Relaxed structures from a DFT study of the reaction O-H* + SiPh(OMe)3 → O-Si(OMe)3* + C6H6 (first ligand exchange) on α-cristobalite SiO2(101) with 4.9 single silanols per nm²

They can include metastable forms and reference structures, such as a clean host or a free molecule. Learned potentials proposed many of the starting structures, and made any amorphous part.

A slab (C3H24O67Si33), relaxed in r2SCAN+rVV10 with the first 40 atoms held:
127
Lattice="12.8567 0 0 -2.0524 12.6918 0 0 0 27.5" pbc="T T F"
H 7.08 2.814 6
H 3.353 5.987 6
H -0.375 9.16 6
H 8.755 12.333 6
H 1.73 0.184 6.474
H 10.859 3.357 6.474
H 7.132 6.53 6.474
H 3.405 9.703 6.474
O 5.86 1.102 7.332
O 2.133 4.275 7.332
O 11.262 7.448 7.332
O 7.535 10.621 7.332
Si 6.589 2.542 7.355
Si 2.862 5.715 7.355
Si -0.866 8.888 7.355
Si 8.264 12.061 7.355
Si 2.254 0.294 7.843
O 9.266 0.518 7.774
Si 11.383 3.467 7.843
O 5.539 3.691 7.774
Si 7.656 6.64 7.843
O 1.812 6.864 7.774
Si 3.929 9.813 7.843
O 10.942 10.037 7.774
O 0 2.816 7.898
O 9.129 5.989 7.898
O 5.402 9.162 7.898
O 1.675 12.335 7.898
Si 5.232 0.017 8.345
O 2.383 1.84 8.29
Si 1.505 3.19 8.345
O 11.512 5.013 8.29
Si 10.634 6.363 8.345
O 7.785 8.186 8.29
Si 6.907 9.536 8.345
O 4.058 11.358 8.29
O 7.806 2.577 8.414
O 4.078 5.75 8.414
O 0.351 8.923 8.414
O 9.48 12.096 8.414
Si 10.772 11.237 8.845
Si 9.11 1.721 8.851
O 10.408 2.68 8.862
Si 5.377 4.89 8.853
O 6.679 5.847 8.864
Si 1.65 8.065 8.853
O 2.952 9.021 8.865
O -0.774 12.184 8.867
O 5.252 0.625 9.846
O 1.532 3.84 9.817
O 10.68 7.013 9.819
O 6.915 10.174 9.828
O 5.191 4.299 10.346
O 10.496 10.659 10.326
O 8.962 1.149 10.352
O 1.465 7.496 10.356
O 0.168 2.116 11.245
O 9.226 5.333 11.203
Si 4.628 0.38 11.315
Si 0.899 3.562 11.267
Si 10.013 6.746 11.256
O 5.497 8.52 11.281
Si 6.283 9.938 11.292
O 1.769 11.663 11.29
O -0.154 4.735 11.623
O 8.99 7.941 11.604
O 3.619 1.59 11.678
O 5.285 11.144 11.668
Si 11.052 10.816 11.832
Si 9.457 1.372 11.879
Si 5.695 4.511 11.872
Si 1.948 7.672 11.891
O -0.339 10.144 11.902
O 10.928 0.756 12.138
O 7.173 3.901 12.093
O 3.425 7.073 12.124
O 9.58 2.941 12.245
O 5.812 6.08 12.226
Si 8.712 4.296 12.344
O 2.035 9.231 12.322
Si 1.153 10.582 12.318
O -1.63 12.366 12.251
O 5.783 0.364 12.445
Si 12.487 1.079 12.378
O 2.077 3.621 12.367
O 11.171 6.747 12.386
Si 4.973 7.45 12.383
O 7.473 9.941 12.388
O 8.394 0.627 12.826
Si 3.379 2.753 12.785
O 4.668 3.732 12.848
Si -0.373 5.877 12.751
O 0.908 6.864 12.835
Si 8.77 9.058 12.756
O 10.058 10.038 12.845
Si 5.107 12.276 12.825
O -0.105 1.737 13.846
O 8.913 5.002 13.804
O 1.128 11.238 13.793
O 5.148 8.061 13.876
H 0.826 1.777 14.118
O 2.969 2.135 14.223
H 9.808 4.944 14.166
O -0.723 5.184 14.184
H 6.049 8.259 14.164
O 8.438 8.331 14.174
H 8.7 7.407 14.262
O 5.073 11.668 14.311
H -0.319 4.33 14.37
H 3.502 1.42 14.632
H 4.395 11.043 14.617
H 2.485 8.372 15.047
H -1.248 10.91 15.259
Si 1.685 11.299 15.302
O 4.251 0.147 15.48
O 2.967 10.336 15.559
C 2.855 8.944 15.9
H 3.85 8.588 16.151
C -0.838 11.267 16.207
O 0.53 10.879 16.348
H -0.944 12.354 16.256
H 6.094 0.243 16.42
C 5.068 0.572 16.581
H 5.031 1.66 16.613
H 2.181 8.824 16.748
H -1.396 10.818 17.027
H 4.687 0.171 17.522

A slab (C3H24O67Si33), relaxed in r2SCAN+rVV10 with the first 40 atoms held:
127
Lattice="12.8567 0 0 -2.0524 12.6918 0 0 0 27.5" pbc="T T F"
H 7.08 2.814 6
H 3.353 5.987 6
H -0.375 9.16 6
H 8.755 12.333 6
H 1.73 0.184 6.474
H 10.859 3.357 6.474
H 7.132 6.53 6.474
H 3.405 9.703 6.474
O 5.86 1.102 7.332
O 2.133 4.275 7.332
O 11.262 7.448 7.332
O 7.535 10.621 7.332
Si 6.589 2.542 7.355
Si 2.862 5.715 7.355
Si -0.866 8.888 7.355
Si 8.264 12.061 7.355
Si 2.254 0.295 7.843
O 9.267 0.518 7.773
Si 11.383 3.467 7.843
O 5.539 3.691 7.773
Si 7.656 6.64 7.843
O 1.812 6.864 7.773
Si 3.929 9.813 7.843
O 10.941 10.037 7.773
O 0 2.816 7.898
O 9.129 5.989 7.898
O 5.402 9.162 7.898
O 1.675 12.335 7.898
Si 5.232 0.017 8.345
O 2.383 1.84 8.29
Si 1.505 3.19 8.345
O 11.512 5.013 8.29
Si 10.634 6.363 8.345
O 7.785 8.186 8.29
Si 6.907 9.536 8.345
O 4.058 11.358 8.29
O 7.806 2.577 8.414
O 4.078 5.75 8.414
O 0.351 8.923 8.414
O 9.481 12.096 8.414
Si 10.772 11.237 8.846
Si 9.11 1.721 8.851
O 10.408 2.68 8.861
Si 5.378 4.89 8.853
O 6.679 5.847 8.863
Si 1.65 8.065 8.853
O 2.952 9.021 8.865
O -0.773 12.184 8.867
O 5.251 0.625 9.846
O 1.533 3.842 9.815
O 10.681 7.013 9.818
O 6.913 10.172 9.829
O 5.192 4.3 10.346
O 10.495 10.662 10.328
O 8.962 1.151 10.353
O 1.463 7.493 10.355
O 0.165 2.114 11.236
O 9.221 5.333 11.197
Si 4.625 0.379 11.315
Si 0.895 3.56 11.262
Si 10.009 6.745 11.253
O 5.488 8.521 11.282
Si 6.278 9.937 11.293
O 1.766 11.661 11.287
O -0.16 4.733 11.616
O 8.987 7.941 11.598
O 3.615 1.589 11.675
O 5.284 11.147 11.667
Si 11.047 10.819 11.837
Si 9.452 1.376 11.882
Si 5.69 4.513 11.873
Si 1.941 7.669 11.891
O -0.345 10.148 11.908
O 10.924 0.763 12.146
O 7.168 3.905 12.101
O 3.417 7.071 12.127
O 9.573 2.946 12.249
O 5.805 6.081 12.229
Si 8.708 4.302 12.344
O 2.028 9.229 12.32
Si 1.15 10.583 12.318
O -1.638 12.369 12.258
O 5.778 0.363 12.446
Si 12.484 1.085 12.377
O 2.071 3.619 12.365
O 11.166 6.743 12.386
Si 4.964 7.451 12.385
O 7.467 9.936 12.39
Si -0.379 5.87 12.748
O 8.389 0.629 12.826
Si 3.374 2.752 12.782
O 4.661 3.732 12.847
O 0.899 6.86 12.833
Si 8.766 9.053 12.755
O 10.051 10.038 12.846
Si 5.103 12.277 12.825
O -0.102 1.758 13.839
O 8.913 5.016 13.8
O 1.134 11.239 13.791
O 5.137 8.064 13.877
H 0.83 1.807 14.104
O 2.959 2.132 14.219
H 9.811 4.969 14.155
O -0.728 5.166 14.176
H 8.677 7.385 14.24
H 6.036 8.266 14.167
O 8.441 8.318 14.169
H -0.363 4.288 14.332
O 5.072 11.667 14.311
H 3.492 1.417 14.631
H 4.393 11.046 14.62
H 2.494 8.39 15.019
H -1.276 10.568 15.318
Si 1.677 11.307 15.305
O 4.25 0.154 15.476
O 2.955 10.344 15.581
H -1.017 12.249 15.837
C 2.829 8.946 15.895
C -0.874 11.201 16.112
H 3.813 8.585 16.181
O 0.506 10.904 16.339
H 6.06 0.201 16.483
C 5.048 0.591 16.586
H 5.072 1.679 16.561
H 2.122 8.814 16.714
H -1.412 11.001 17.037
H 4.61 0.261 17.53
